Relaxed structures from a DFT study of Al on Au's site at the top of the slip by 1/6[11-2] on (111) in Au (Fm-3m)

They can include metastable forms and reference structures, such as a clean host or a free molecule. Learned potentials proposed many of the starting structures, and made any amorphous part.

A guest at one site (AlAu107), relaxed in r2SCAN with the slip held:
108
Lattice="8.7494 -5.0515 0 0 10.1029 0 0.802 0.4631 21.5242" pbc="T T T"
Au 5.831 -1.685 1.137
Au 8.751 -1.688 1.144
Au 1.459 0.843 1.146
Au 4.374 0.843 1.144
Au 7.289 0.842 1.138
Au 2.917 3.367 1.144
Au 5.836 3.369 1.149
Au 8.75 3.371 1.148
Au 1.456 5.892 1.137
Au 4.374 5.892 1.138
Au 7.295 5.892 1.148
Au 2.914 8.422 1.144
Au 8.754 -3.371 3.54
Au 4.372 -0.841 3.531
Au 7.288 -0.841 3.513
Au 2.92 1.686 3.533
Au 5.833 1.684 3.528
Au 8.743 1.686 3.516
Au 1.458 4.206 3.531
Au 4.375 4.209 3.528
Au 7.299 4.214 3.548
Au 2.916 6.732 3.513
Au 5.831 6.729 3.516
Au 1.457 9.267 3.54
Au 7.265 -2.519 5.887
Au 2.902 0.017 5.94
Au 5.819 0.007 5.917
Au 8.736 -0.001 5.897
Au 1.466 2.505 5.94
Au 4.396 2.538 5.915
Au 7.3 2.536 5.924
Au 2.916 5.036 5.917
Au 5.846 5.054 5.924
Au 1.451 7.552 5.887
Au 4.367 7.566 5.897
Au 8.782 5.07 5.978
Al 1.454 0.839 8.229
Au 5.83 -1.677 8.295
Au 8.743 -1.683 8.25
Au 4.291 0.836 8.32
Au 7.283 0.864 8.296
Au 2.869 3.298 8.32
Au 5.837 3.37 8.312
Au 8.804 3.426 8.323
Au 1.462 5.887 8.295
Au 4.389 5.875 8.296
Au 7.369 5.911 8.323
Au 2.914 8.413 8.25
Au 2.236 -0.333 10.6
Au 0.829 2.103 10.6
Au 8.108 -0.406 10.731
Au 3.702 7.224 10.731
Au 6.623 -2.906 10.751
Au 5.19 -0.379 10.754
Au 6.641 2.134 10.757
Au 3.749 2.164 10.788
Au 2.267 4.684 10.754
Au 5.168 4.684 10.757
Au 8.064 4.656 10.788
Au 0.795 7.188 10.751
Au 5.174 -2.064 13.138
Au 8.106 -2.075 13.107
Au 0.819 0.473 13.096
Au 3.71 0.45 13.116
Au 6.639 0.455 13.141
Au 2.245 2.988 13.116
Au 0.799 5.513 13.138
Au 3.713 5.522 13.141
Au 2.256 8.057 13.107
Au 5.18 2.99 13.159
Au 8.097 2.985 13.153
Au 6.634 5.519 13.153
Au 8.1 -3.746 15.51
Au 3.716 -1.22 15.51
Au 6.637 -1.227 15.516
Au 2.263 1.306 15.504
Au 5.176 1.299 15.519
Au 8.093 1.304 15.524
Au 0.801 3.828 15.51
Au 3.713 3.833 15.519
Au 6.635 3.831 15.53
Au 2.256 6.361 15.516
Au 5.175 6.357 15.524
Au 0.806 8.888 15.51
Au 6.637 -2.906 17.901
Au 2.261 -0.378 17.895
Au 5.176 -0.38 17.898
Au 8.093 -0.381 17.898
Au 0.803 2.147 17.895
Au 3.717 2.146 17.897
Au 6.635 2.146 17.905
Au 2.258 4.672 17.898
Au 5.176 4.673 17.905
Au 8.096 4.674 17.9
Au 0.802 7.201 17.901
Au 3.717 7.199 17.898
Au 5.175 -2.063 20.282
Au 8.095 -2.065 20.283
Au 0.803 0.463 20.285
Au 3.719 0.464 20.283
Au 6.635 0.462 20.282
Au 2.261 2.989 20.283
Au 5.176 2.988 20.286
Au 8.093 2.99 20.287
Au 0.801 5.513 20.282
Au 3.718 5.515 20.282
Au 6.636 5.514 20.287
Au 2.259 8.043 20.283

A guest at one site (AlAu107), relaxed in r2SCAN with the slip held:
108
Lattice="8.7494 -5.0515 0 0 10.1029 0 0.802 0.4631 21.5242" pbc="T T T"
Au 5.835 -1.685 1.137
Au 8.747 -1.685 1.136
Au 8.752 3.367 1.138
Au 1.458 5.896 1.137
Au 7.292 5.896 1.138
Au 2.914 8.418 1.136
Au 1.464 0.846 1.152
Au 4.374 0.845 1.152
Au 7.285 0.845 1.151
Au 2.919 3.366 1.152
Au 5.829 3.366 1.151
Au 4.375 5.887 1.151
Au 8.759 -3.361 3.529
Au 4.374 -0.864 3.507
Au 7.281 -0.838 3.529
Au 8.739 1.691 3.529
Au 1.439 4.22 3.507
Au 7.31 4.22 3.508
Au 2.915 6.724 3.529
Au 5.834 6.723 3.529
Au 1.469 9.266 3.529
Au 2.945 1.7 3.57
Au 5.807 1.699 3.567
Au 4.375 4.18 3.567
Au 7.29 -2.525 5.901
Au 2.941 0.043 5.904
Au 5.806 0.043 5.904
Au 8.748 0 5.903
Au 1.508 2.526 5.904
Al 4.383 2.53 5.917
Au 7.24 2.525 5.905
Au 2.94 5.007 5.904
Au 5.807 5.008 5.905
Au 8.749 5.051 5.903
Au 1.458 7.576 5.901
Au 4.374 7.576 5.903
Au 4.371 0.872 8.249
Au 2.94 3.349 8.249
Au 5.836 -1.673 8.282
Au 8.76 -1.688 8.284
Au 1.434 0.828 8.309
Au 7.309 0.831 8.308
Au 5.811 3.355 8.254
Au 8.743 3.359 8.282
Au 1.469 5.89 8.282
Au 4.374 5.914 8.308
Au 7.281 5.892 8.282
Au 2.918 8.43 8.284
Au 6.632 -2.903 10.741
Au 5.176 -0.369 10.73
Au 3.713 2.144 10.733
Au 6.632 2.153 10.738
Au 2.268 4.667 10.73
Au 5.181 4.667 10.738
Au 8.092 4.672 10.74
Au 0.802 7.195 10.741
Au 2.261 -0.382 10.751
Au 8.097 -0.383 10.753
Au 0.8 2.149 10.751
Au 3.717 7.204 10.753
Au 5.178 -2.06 13.134
Au 8.091 -2.063 13.138
Au 0.8 0.462 13.136
Au 3.719 0.464 13.133
Au 6.634 0.464 13.132
Au 2.262 2.989 13.133
Au 5.177 2.989 13.132
Au 8.093 2.987 13.133
Au 0.805 5.514 13.134
Au 3.719 5.513 13.132
Au 6.633 5.515 13.133
Au 2.259 8.039 13.138
Au 8.093 -3.746 15.518
Au 3.719 -1.221 15.518
Au 6.635 -1.221 15.519
Au 2.261 1.305 15.517
Au 5.177 1.305 15.516
Au 8.092 1.305 15.517
Au 0.802 3.831 15.518
Au 3.719 3.831 15.516
Au 6.636 3.831 15.516
Au 2.26 6.356 15.519
Au 5.176 6.356 15.517
Au 0.802 8.882 15.518
Au 6.635 -2.905 17.9
Au 2.26 -0.379 17.901
Au 5.176 -0.377 17.901
Au 8.093 -0.378 17.901
Au 0.802 2.146 17.901
Au 3.717 2.146 17.901
Au 6.636 2.147 17.902
Au 2.262 4.671 17.901
Au 5.177 4.673 17.902
Au 8.092 4.672 17.901
Au 0.802 7.198 17.9
Au 3.719 7.198 17.901
Au 5.177 -2.064 20.282
Au 8.092 -2.063 20.28
Au 0.803 0.464 20.284
Au 3.72 0.464 20.287
Au 6.634 0.464 20.286
Au 2.262 2.989 20.287
Au 5.177 2.989 20.284
Au 8.092 2.989 20.287
Au 0.801 5.515 20.282
Au 3.719 5.513 20.286
Au 6.635 5.513 20.287
Au 2.26 8.04 20.28

A guest at one site (AlAu107), relaxed in r2SCAN with the slip held:
108
Lattice="8.7494 -5.0515 0 0 10.1029 0 0.802 0.4631 21.5242" pbc="T T T"
Au 5.823 -1.679 1.147
Au 8.731 -1.673 1.126
Au 7.282 0.848 1.148
Au 5.851 3.378 1.126
Au 8.76 3.372 1.148
Au 1.457 5.883 1.147
Au 4.376 5.882 1.148
Au 7.3 5.9 1.148
Au 2.916 8.398 1.126
Au 1.485 0.857 1.184
Au 4.349 0.857 1.184
Au 2.916 3.338 1.184
Au 8.8 -3.368 3.521
Au 4.35 -0.799 3.521
Au 7.291 -0.842 3.521
Al 2.917 1.684 3.525
Au 5.783 1.684 3.522
Au 8.749 1.684 3.52
Au 1.483 4.167 3.521
Au 4.35 4.166 3.522
Au 7.291 4.21 3.521
Au 2.916 6.735 3.521
Au 5.833 6.735 3.52
Au 1.483 9.305 3.521
Au 7.3 -2.532 5.893
Au 2.917 0.03 5.859
Au 5.852 -0.011 5.917
Au 8.759 -0.004 5.894
Au 1.484 2.512 5.859
Au 4.349 2.511 5.861
Au 7.282 2.519 5.894
Au 5.823 5.047 5.894
Au 8.731 5.041 5.918
Au 2.916 5.073 5.917
Au 1.457 7.588 5.893
Au 4.376 7.587 5.894
Au 5.832 -1.687 8.295
Au 8.752 -1.688 8.28
Au 1.463 0.845 8.282
Au 4.373 0.843 8.282
Au 7.294 0.844 8.295
Au 2.916 3.365 8.282
Au 5.83 3.366 8.282
Au 8.75 3.365 8.295
Au 1.455 5.894 8.295
Au 4.377 5.895 8.295
Au 7.289 5.895 8.295
Au 2.914 8.424 8.28
Au 6.635 -2.904 10.748
Au 2.258 -0.379 10.742
Au 5.176 -0.376 10.744
Au 8.096 -0.379 10.745
Au 0.801 2.145 10.742
Au 3.719 2.147 10.743
Au 6.634 2.146 10.744
Au 2.262 4.67 10.744
Au 5.176 4.672 10.744
Au 8.092 4.672 10.749
Au 0.803 7.199 10.748
Au 3.719 7.201 10.745
Au 5.177 -2.062 13.137
Au 8.093 -2.062 13.136
Au 0.803 0.463 13.136
Au 3.719 0.463 13.135
Au 6.634 0.463 13.135
Au 2.26 2.989 13.135
Au 5.177 2.989 13.135
Au 8.093 2.988 13.138
Au 0.802 5.514 13.137
Au 3.718 5.514 13.135
Au 6.635 5.515 13.138
Au 2.26 8.04 13.136
Au 8.093 -3.747 15.52
Au 3.718 -1.219 15.519
Au 6.635 -1.22 15.52
Au 2.259 1.304 15.52
Au 5.177 1.305 15.52
Au 8.093 1.305 15.519
Au 0.803 3.829 15.519
Au 3.719 3.831 15.52
Au 6.634 3.83 15.52
Au 2.261 6.356 15.52
Au 5.177 6.357 15.519
Au 0.802 8.882 15.52
Au 6.634 -2.905 17.899
Au 2.261 -0.378 17.905
Au 5.176 -0.378 17.904
Au 8.092 -0.378 17.901
Au 0.804 2.147 17.905
Au 3.719 2.147 17.902
Au 6.634 2.147 17.905
Au 2.261 4.671 17.904
Au 5.177 4.672 17.905
Au 8.094 4.673 17.901
Au 0.801 7.198 17.899
Au 3.719 7.197 17.901
Au 5.179 -2.064 20.28
Au 8.091 -2.064 20.279
Au 0.808 0.466 20.294
Au 3.719 0.466 20.293
Au 6.629 0.467 20.294
Au 2.263 2.987 20.293
Au 5.174 2.987 20.294
Au 8.096 2.988 20.281
Au 0.802 5.517 20.28
Au 3.719 5.508 20.294
Au 6.636 5.517 20.281
Au 2.258 8.039 20.279

A guest at one site (AlAu107), relaxed in r2SCAN with the slip held:
108
Lattice="8.7494 -5.0515 0 0 10.1029 0 0.802 0.4631 21.5242" pbc="T T T"
Au 5.833 -1.684 1.139
Au 8.774 -1.726 1.139
Al 1.459 0.842 1.14
Au 4.325 0.842 1.14
Au 7.291 0.842 1.14
Au 2.891 3.324 1.14
Au 5.833 3.368 1.14
Au 8.775 3.411 1.139
Au 1.458 5.893 1.139
Au 4.375 5.893 1.14
Au 7.341 5.894 1.139
Au 2.892 8.462 1.139
Au 8.775 -3.382 3.476
Au 4.393 -0.853 3.535
Au 7.301 -0.846 3.512
Au 2.89 1.669 3.477
Au 5.824 1.677 3.513
Au 8.748 1.695 3.512
Au 1.458 4.231 3.535
Au 4.365 4.205 3.513
Au 7.273 4.199 3.535
Au 2.918 6.746 3.512
Au 5.842 6.728 3.512
Au 1.458 9.291 3.476
Au 7.297 -2.529 5.89
Au 2.914 0.002 5.892
Au 5.835 0.001 5.905
Au 8.747 0.002 5.904
Au 1.459 2.523 5.892
Au 4.37 2.523 5.892
Au 7.29 2.523 5.905
Au 2.918 5.053 5.905
Au 5.83 5.052 5.905
Au 8.753 5.054 5.892
Au 1.458 7.584 5.89
Au 4.375 7.574 5.904
Au 5.833 -1.685 8.291
Au 8.75 -1.684 8.288
Au 1.457 0.841 8.291
Au 4.374 0.841 8.288
Au 7.291 0.842 8.295
Au 2.915 3.367 8.288
Au 5.834 3.368 8.294
Au 8.751 3.369 8.288
Au 1.457 5.894 8.291
Au 4.375 5.893 8.295
Au 7.292 5.894 8.288
Au 2.916 8.42 8.288
Au 6.634 -2.905 10.746
Au 2.261 -0.379 10.746
Au 5.176 -0.377 10.745
Au 8.093 -0.38 10.747
Au 0.802 2.148 10.746
Au 3.718 2.146 10.742
Au 6.635 2.147 10.749
Au 2.261 4.672 10.745
Au 5.177 4.673 10.749
Au 8.093 4.673 10.745
Au 0.801 7.198 10.746
Au 3.718 7.199 10.747
Au 5.177 -2.062 13.137
Au 8.094 -2.064 13.138
Au 0.801 0.462 13.139
Au 3.719 0.463 13.139
Au 6.635 0.463 13.137
Au 2.261 2.989 13.139
Au 5.175 2.988 13.138
Au 8.093 2.989 13.139
Au 0.803 5.514 13.137
Au 3.719 5.515 13.137
Au 6.635 5.514 13.139
Au 2.259 8.042 13.138
Au 8.095 -3.746 15.524
Au 3.718 -1.22 15.523
Au 6.634 -1.22 15.52
Au 2.261 1.305 15.521
Au 5.176 1.305 15.524
Au 8.093 1.304 15.517
Au 0.803 3.829 15.523
Au 3.718 3.83 15.524
Au 6.636 3.831 15.52
Au 2.26 6.355 15.52
Au 5.176 6.356 15.517
Au 0.803 8.883 15.524
Au 6.633 -2.906 17.898
Au 2.26 -0.376 17.912
Au 5.171 -0.376 17.912
Au 8.093 -0.376 17.899
Au 0.805 2.145 17.912
Au 3.715 2.145 17.912
Au 6.638 2.146 17.899
Au 2.26 4.666 17.912
Au 5.178 4.675 17.899
Au 8.099 4.676 17.912
Au 0.8 7.197 17.898
Au 3.721 7.197 17.899
Au 5.167 -2.058 20.29
Au 8.074 -2.052 20.268
Au 0.829 0.479 20.327
Au 3.693 0.478 20.327
Au 6.626 0.47 20.291
Au 2.26 2.959 20.327
Au 5.195 2.999 20.269
Au 8.103 2.993 20.291
Au 0.801 5.504 20.29
Au 3.72 5.503 20.291
Au 6.644 5.521 20.291
Au 2.26 8.019 20.268

A guest at one site (AlAu107), relaxed in r2SCAN with the slip held:
108
Lattice="8.7494 -5.0515 0 0 10.1029 0 0.802 0.4631 21.5242" pbc="T T T"
Au 5.843 -1.688 1.131
Au 1.432 0.826 1.095
Au 4.366 0.835 1.131
Au 7.29 0.853 1.131
Au 2.906 3.363 1.131
Au 8.75 3.397 1.095
Au 1.459 5.904 1.131
Au 4.384 5.887 1.131
Au 7.317 5.879 1.095
Au 8.75 -1.662 1.153
Au 5.814 3.357 1.153
Au 2.935 8.409 1.153
Au 8.75 -3.371 3.51
Au 4.377 -0.841 3.524
Au 7.289 -0.84 3.522
Au 2.911 1.681 3.509
Au 5.832 1.681 3.522
Au 8.749 1.69 3.509
Au 1.46 4.211 3.524
Au 4.372 4.21 3.522
Au 7.294 4.211 3.51
Au 2.917 6.733 3.522
Au 5.838 6.732 3.509
Au 1.456 9.263 3.51
Au 7.292 -2.527 5.898
Au 2.915 0 5.898
Au 5.833 0 5.905
Au 8.749 0.001 5.902
Au 1.457 2.525 5.898
Au 4.374 2.525 5.902
Au 7.291 2.527 5.898
Au 2.917 5.052 5.905
Au 5.834 5.051 5.898
Au 8.749 5.051 5.901
Au 1.457 7.579 5.898
Au 4.376 7.577 5.902
Au 5.833 -1.685 8.292
Au 8.749 -1.685 8.291
Au 1.461 0.843 8.291
Au 4.375 0.842 8.291
Au 7.291 0.842 8.293
Au 2.916 3.368 8.291
Au 5.834 3.368 8.293
Au 8.749 3.367 8.291
Au 1.457 5.894 8.292
Au 4.375 5.893 8.293
Au 7.291 5.893 8.291
Au 2.915 8.42 8.291
Au 6.636 -2.905 10.749
Au 2.261 -0.379 10.748
Au 5.177 -0.379 10.747
Au 8.094 -0.379 10.747
Au 0.802 2.147 10.748
Au 3.717 2.146 10.747
Au 6.635 2.146 10.748
Au 2.261 4.673 10.747
Au 5.176 4.673 10.748
Au 8.091 4.671 10.749
Au 0.802 7.2 10.749
Au 3.719 7.199 10.747
Au 5.176 -2.062 13.138
Au 8.094 -2.064 13.142
Au 0.802 0.463 13.139
Au 3.717 0.464 13.142
Au 6.635 0.462 13.135
Au 2.26 2.988 13.142
Au 5.177 2.989 13.138
Au 8.094 2.99 13.142
Au 0.802 5.513 13.138
Au 3.718 5.515 13.135
Au 6.636 5.515 13.142
Au 2.259 8.042 13.142
Au 8.096 -3.748 15.53
Au 3.713 -1.217 15.531
Au 6.635 -1.218 15.518
Au 2.257 1.303 15.53
Au 5.179 1.304 15.518
Au 8.091 1.303 15.516
Au 0.802 3.824 15.531
Au 3.719 3.833 15.518
Au 6.64 3.834 15.531
Au 2.263 6.355 15.518
Au 5.174 6.355 15.516
Au 0.802 8.885 15.53
Au 6.616 -2.894 17.887
Au 2.234 -0.364 17.945
Au 5.168 -0.372 17.909
Au 8.092 -0.39 17.909
Au 0.802 2.117 17.945
Au 3.737 2.158 17.887
Au 6.645 2.151 17.909
Au 2.261 4.661 17.909
Au 5.186 4.679 17.909
Au 8.12 4.688 17.945
Au 0.802 7.177 17.887
Au 3.709 7.203 17.909
Au 5.177 -2.063 20.282
Au 8.118 -2.106 20.282
Al 0.802 0.463 20.282
Au 3.668 0.463 20.282
Au 6.635 0.463 20.282
Au 2.235 2.945 20.282
Au 5.177 2.989 20.282
Au 8.118 3.032 20.282
Au 0.802 5.515 20.282
Au 3.718 5.515 20.282
Au 6.685 5.514 20.282
Au 2.235 8.083 20.282
